Crystal record: Mg4RhCu (I422)

The starting structure is a guess, made by putting other elements into another crystal's structure, and relaxing or resizing it with learned potentials.

Structure relaxed by r2SCAN in our DFT code. Relaxed separately: the hybrid HSE06 (our DFT code), PBEsol (our DFT code) and the machine-learned potential PET-OMat-S.

Computing times, on virtual CPUs of a shared Intel Xeon server
Method | k-points | One run
r2SCAN (our DFT code) | 9×9×9 | 82 s on 1 CPU
PBEsol (our DFT code) | 9×9×9 | 72 s on 1 CPU
revTPSS (VASP) | 9×9×9 | not given
OFR2 (VASP) | 9×9×9 | not given
HSE06 (our DFT code) | 7×7×7 | 96 s on 4 CPUs
PET-OMat-S | n/a | under 1 s on 1 CPU
One run is the wall time to compute the 6-atom cell from scratch, at fixed geometry with those k-points, plus any analysis of its bands, orbitals and charges, which differs between methods.

HSE06 tends to make a metal's bands too wide and its moments too large, so a GGA is often nearer to measurement. The density of states is a broadened average over interpolated bands, and can be 20% or more from the value at the Fermi level itself.

{"space_group": "I422 (No. 97)", "abc_angstrom": [6.313, 6.313, 5.398], "angles": [90, 90, 90], "sites": [["Mg", "8j", 0.3243, 0.1757, 0.25], ["Cu", "2b", 0, 0, 0.5], ["Rh", "2a", 0, 0, 0]]}

At 0 K, r2SCAN finds no imaginary vibration at the zone centre.

Property | r2SCAN | HSE06 | PBEsol | PET-OMat-S
Formation energy (eV/atom) | −0.280 | −0.350 | −0.260 | −0.277
Volume per atom (Å³) | 17.93 | 18.16 | 17.82 | 18.28
Bulk modulus (GPa) | n/a | 63 | 67 | 61
Density of states at E_F (states/eV per atom) | 0.22 | 0.17 | 0.24 | n/a
Shear modulus (GPa) | n/a | 36 | 36 | 27
Debye temperature from elasticity (K) | n/a | 379 | 374 | 328
Highest phonon at Γ (cm⁻¹) | 288 | 283 | 289 | 280

It has no band gap in r2SCAN. It has none in HSE06 either.